Relaxed structures from a DFT study of the (22-45) twin boundary in WC-type MoP

They can include metastable forms and reference structures, such as a clean host or a free molecule. Learned potentials proposed many of the starting structures, and made any amorphous part.

One form of the boundary (92 Mo and 92 P atoms), relaxed in r2SCAN:
184
Lattice="11.2072 0 0 2.8018 10.2908 0 0 0 23.7225" pbc="T T T"
P 6.927 9.173 0.095
P 12.579 9.185 0.1
Mo 7.879 6.932 0.336
Mo 2.262 6.942 0.354
P 1.336 4.692 0.603
P 6.929 4.678 0.617
Mo 2.244 2.425 0.82
Mo 7.898 2.407 0.842
P 1.323 0.15 1.089
P 6.966 0.155 1.077
Mo 5.044 8.189 1.347
Mo 10.702 8.182 1.346
P 4.12 5.946 1.631
P 9.743 5.937 1.632
Mo 5.03 3.711 1.84
Mo 10.672 3.7 1.855
P 4.101 1.419 2.023
P 9.778 1.446 2.111
Mo 7.928 9.449 2.279
Mo 13.503 9.465 2.399
P 6.92 7.189 2.568
P 12.561 7.217 2.679
Mo 7.851 4.967 2.841
Mo 2.24 4.994 2.853
P 6.89 2.69 3.02
P 1.312 2.695 3.084
Mo 7.917 0.405 3.325
Mo 2.235 0.461 3.301
P 9.861 8.488 3.593
P 4.187 8.505 3.674
Mo 5.057 6.23 3.884
Mo 10.692 6.186 3.918
Mo 4.965 1.771 4.233
P 9.693 3.996 4.189
P 4.066 4.077 4.178
Mo 10.7 1.726 4.311
P 6.891 9.781 4.394
Mo 8.025 7.384 4.666
P 12.808 9.67 4.788
Mo 2.379 7.412 4.938
Mo 2.21 2.93 5.205
Mo 7.699 2.936 5.193
P 6.874 5.214 5.247
P 6.717 0.607 5.349
P 12.447 5.148 5.313
P 7.018 8.612 6.293
Mo 3.371 0.599 6.412
Mo 8.928 0.704 6.38
P 4.436 2.825 6.434
P 9.969 2.881 6.406
Mo 3.404 5.138 6.721
Mo 8.973 5.181 6.697
P 9.949 7.395 6.737
P 4.189 7.421 6.821
Mo 3.247 9.671 7.144
P 1.422 1.653 7.264
Mo 8.948 9.656 7.308
P 7.069 1.734 7.528
Mo 11.791 3.943 7.67
Mo 6.182 3.95 7.698
P 12.672 6.208 7.869
P 7.08 6.204 8.011
Mo 11.717 8.371 8.17
Mo 6.017 8.371 8.308
P 9.898 0.317 8.465
P 4.276 0.354 8.557
Mo 3.331 2.653 8.718
Mo 8.984 2.674 8.741
P 4.274 4.9 8.94
P 9.897 4.916 8.925
Mo 3.302 7.187 9.17
Mo 8.964 7.165 9.195
P 4.173 9.464 9.426
P 9.915 9.402 9.49
Mo 0.527 1.413 9.676
Mo 6.141 1.38 9.742
P 1.475 3.64 9.939
P 7.094 3.636 9.96
Mo 6.149 5.875 10.234
Mo 11.754 5.882 10.189
P 12.657 8.14 10.427
P 7.084 8.124 10.478
Mo 3.294 0.101 10.729
Mo 8.958 0.113 10.711
P 4.248 2.37 10.947
P 9.887 2.388 10.957
Mo 3.34 4.633 11.212
Mo 8.952 4.632 11.219
P 4.242 6.888 11.445
P 9.876 6.881 11.457
Mo 3.313 9.144 11.704
Mo 8.94 9.143 11.691
P 1.43 1.106 11.962
P 7.082 1.118 11.956
Mo 11.747 3.349 12.215
Mo 6.13 3.359 12.197
P 7.08 5.613 12.478
P 12.673 5.599 12.464
Mo 6.111 7.884 12.704
Mo 11.765 7.866 12.682
P 7.043 10.135 12.938
P 12.686 10.141 12.95
Mo 3.307 2.109 13.207
Mo 8.965 2.101 13.208
P 9.889 4.345 13.492
P 4.266 4.354 13.493
Mo 3.337 6.591 13.716
Mo 8.979 6.58 13.701
P 9.908 8.871 13.884
P 4.231 8.845 13.972
Mo 6.081 0.842 14.14
Mo 0.506 0.826 14.26
P 7.089 3.102 14.429
P 1.448 3.074 14.54
Mo 6.158 5.324 14.702
Mo 11.769 5.297 14.714
P 7.119 7.601 14.881
P 12.697 7.595 14.946
Mo 11.774 9.83 15.162
Mo 6.092 9.886 15.186
P 4.148 1.803 15.454
P 9.822 1.786 15.535
Mo 8.952 4.061 15.746
Mo 3.317 4.105 15.779
P 9.943 6.214 16.039
P 4.316 6.295 16.051
Mo 9.044 8.52 16.094
Mo 3.309 8.565 16.172
P 7.118 0.509 16.255
Mo 5.984 2.907 16.527
P 1.201 0.621 16.649
Mo 11.63 2.879 16.799
P 7.135 5.077 17.108
Mo 6.31 7.355 17.055
Mo 11.799 7.361 17.066
P 1.562 5.143 17.174
P 7.292 9.684 17.21
P 6.991 1.679 18.154
Mo 5.081 9.587 18.241
P 4.04 7.41 18.268
P 9.573 7.466 18.295
Mo 10.638 9.691 18.273
P 4.06 2.895 18.598
Mo 5.036 5.11 18.558
Mo 10.605 5.153 18.583
P 9.82 2.87 18.683
Mo 10.762 0.62 19.006
P 12.587 8.638 19.126
Mo 5.061 0.635 19.169
P 6.94 8.557 19.389
Mo 2.218 6.347 19.531
Mo 7.827 6.341 19.559
P 1.337 4.082 19.73
P 6.929 4.087 19.873
Mo 2.292 1.919 20.031
Mo 7.992 1.92 20.169
P 4.111 9.974 20.326
P 9.733 9.937 20.418
Mo 5.025 7.616 20.603
Mo 10.678 7.638 20.579
P 4.112 5.375 20.786
P 9.735 5.391 20.801
Mo 10.707 3.103 21.031
Mo 5.045 3.126 21.056
P 9.836 0.827 21.287
P 4.094 0.889 21.351
Mo 13.482 8.878 21.538
Mo 7.868 8.91 21.603
P 6.915 6.655 21.821
P 12.534 6.651 21.801
Mo 2.255 4.408 22.05
Mo 7.86 4.416 22.095
P 1.352 2.151 22.289
P 6.925 2.167 22.339
Mo 5.051 10.177 22.573
Mo 10.715 10.189 22.59
P 4.122 7.902 22.818
P 9.761 7.921 22.809
Mo 5.057 5.659 23.08
Mo 10.669 5.658 23.073
P 4.133 3.409 23.318
P 9.767 3.403 23.307
Mo 5.069 1.148 23.553
Mo 10.696 1.147 23.565

The cleaved cell (46 Mo and 46 P atoms, net moment 2.5 μB), relaxed in r2SCAN:
92
Lattice="5.6036 0 0 -2.8018 10.2908 0 0 0 36.5786" pbc="T T F"
P 4.355 0.941 6.873
Mo 3.433 3.047 7.314
P -1.179 5.258 7.363
Mo 3.422 7.422 7.821
P -1.295 9.715 7.829
Mo 0.585 1.677 8.215
P 1.451 3.977 8.27
Mo 0.606 6.185 8.728
P 1.441 8.462 8.694
Mo 3.378 0.422 9.071
P 4.363 2.698 9.414
Mo 3.388 4.952 9.66
P -1.239 7.19 9.91
Mo -2.234 9.474 10.108
P 1.533 1.423 10.396
Mo 0.627 3.698 10.646
P 1.544 5.93 10.902
Mo 0.63 8.221 11.115
P 4.336 0.166 11.337
Mo 3.401 2.403 11.646
P -1.264 4.668 11.894
Mo 3.401 6.924 12.147
P -1.267 9.178 12.328
Mo 0.6 1.138 12.641
P 1.526 3.399 12.91
Mo 0.61 5.652 13.14
P 1.525 7.916 13.355
Mo 0.608 10.204 13.602
P 4.347 2.155 13.921
Mo 3.416 4.387 14.16
P -1.263 6.646 14.382
Mo -2.212 8.929 14.565
P 1.577 0.893 14.871
Mo 0.607 3.119 15.17
P 1.546 5.376 15.416
Mo 0.624 7.628 15.569
P 1.549 9.972 15.818
Mo 3.406 1.912 16.199
P 4.352 4.057 16.489
Mo 3.433 6.338 16.65
P -1.302 8.592 16.8
Mo 0.554 0.666 17.008
Mo 0.631 5.155 17.623
P 1.535 2.881 17.685
P 1.627 7.431 17.879
Mo 0.582 9.605 17.911
P -1.707 9.7 18.921
P 4.002 5.137 18.955
Mo -0.705 7.396 19.101
Mo -0.526 2.879 19.346
P 4.087 0.694 19.648
P 1.227 6.251 20.092
Mo 2.157 8.553 20.055
Mo 2.189 4.059 20.296
P 1.297 1.816 20.641
Mo -0.575 9.909 20.969
P -1.553 7.578 21.259
Mo -0.625 5.294 21.394
P 4.064 3.085 21.579
Mo 5.018 0.839 21.922
P 1.279 8.85 22.245
Mo 2.188 6.576 22.428
P 1.262 4.342 22.605
Mo 2.194 2.107 22.898
P -1.538 10.143 23.203
Mo -0.599 7.884 23.455
P -1.52 5.597 23.647
Mo -0.608 3.34 23.883
P 4.068 1.101 24.175
Mo 2.216 9.14 24.438
P 1.287 6.864 24.699
Mo 2.209 4.605 24.875
P 1.251 2.365 25.176
Mo 2.203 0.118 25.422
P -1.521 8.127 25.709
Mo -0.622 5.883 25.913
P 4.061 3.612 26.142
Mo 4.979 1.381 26.414
P 1.262 9.385 26.684
Mo 2.249 7.147 26.933
P 1.26 4.87 27.125
Mo 2.23 2.624 27.392
P 1.234 0.327 27.684
Mo -0.583 8.409 27.908
Mo -0.578 3.85 28.32
P -1.423 6.16 28.328
P 4.165 1.664 28.843
Mo 2.196 9.664 28.802
Mo 2.185 5.141 29.227
P 1.252 7.463 29.256
Mo 2.211 0.668 29.705
P 1.252 2.934 29.684

The cleaved cell (46 Mo and 46 P atoms, net moment 0.2 μB), relaxed in r2SCAN:
92
Lattice="5.6036 0 0 -2.8018 10.2908 0 0 0 36.5786" pbc="T T F"
Mo 2.091 0.913 6.637
P 4.538 0.828 6.905
P -1.268 5.192 7.631
Mo 3.384 2.877 7.653
Mo 3.404 7.36 8.103
P -1.158 9.478 8.104
Mo 0.627 1.67 8.444
P 1.456 4.025 8.603
Mo 0.557 6.184 8.991
P 1.455 8.443 8.964
Mo 3.449 0.422 9.292
P 4.353 2.729 9.748
Mo 3.36 4.938 9.954
P -1.268 7.18 10.199
Mo -2.238 9.49 10.358
P 1.563 1.415 10.683
Mo 0.624 3.673 10.936
P 1.512 5.94 11.178
Mo 0.614 8.229 11.377
P 4.346 0.156 11.618
Mo 3.401 2.38 11.948
P 4.324 4.656 12.185
Mo 3.385 6.916 12.421
P -1.282 9.172 12.595
Mo 0.602 1.137 12.918
P 1.526 3.391 13.208
Mo 0.597 5.64 13.416
P 1.513 7.91 13.625
Mo 0.599 10.195 13.877
P 4.349 2.143 14.22
Mo 3.414 4.377 14.445
P -1.273 6.639 14.658
Mo -2.218 8.921 14.838
P 1.571 0.884 15.152
Mo 0.603 3.112 15.459
P 1.539 5.37 15.695
Mo 0.615 7.621 15.843
P 1.545 9.961 16.093
Mo 3.402 1.902 16.486
P 4.347 4.048 16.782
Mo 3.428 6.331 16.926
P -1.307 8.586 17.071
Mo 0.546 0.656 17.288
Mo 0.629 5.148 17.905
P 1.53 2.871 17.965
P 1.624 7.427 18.155
Mo 0.577 9.598 18.189
P 4.001 5.13 19.237
P -1.703 9.696 19.199
Mo -0.705 7.389 19.374
Mo -0.529 2.875 19.624
P 4.092 0.686 19.927
Mo 2.162 8.548 20.331
P 1.227 6.247 20.366
Mo 2.192 4.057 20.577
P 1.296 1.813 20.922
Mo -0.575 9.907 21.246
P -1.549 7.574 21.533
Mo -0.622 5.288 21.669
P 4.065 3.079 21.862
Mo 5.02 0.842 22.205
P 1.283 8.852 22.517
Mo 2.191 6.569 22.701
P 1.267 4.337 22.884
Mo 2.198 2.112 23.179
P -1.529 10.154 23.49
Mo -0.596 7.893 23.72
P -1.511 5.597 23.922
Mo -0.595 3.334 24.161
P 4.07 1.106 24.477
Mo 2.217 9.15 24.704
P 1.284 6.876 24.956
Mo 2.212 4.604 25.172
P 1.275 2.381 25.457
Mo 2.186 0.15 25.719
P -1.532 8.153 25.955
Mo -0.618 5.912 26.179
P 4.082 3.633 26.411
Mo 5.046 1.392 26.707
P 1.247 9.409 26.937
Mo 2.231 7.169 27.184
P 1.255 4.911 27.404
Mo 2.228 2.633 27.746
P 1.367 0.391 28.136
Mo -0.591 8.405 28.12
Mo -0.577 3.884 28.596
P -1.438 6.192 28.555
P 4.103 1.64 28.985
Mo 2.192 9.642 29.023
Mo 2.18 5.25 29.507
P 1.199 7.473 29.481
P 1.252 3.145 29.942
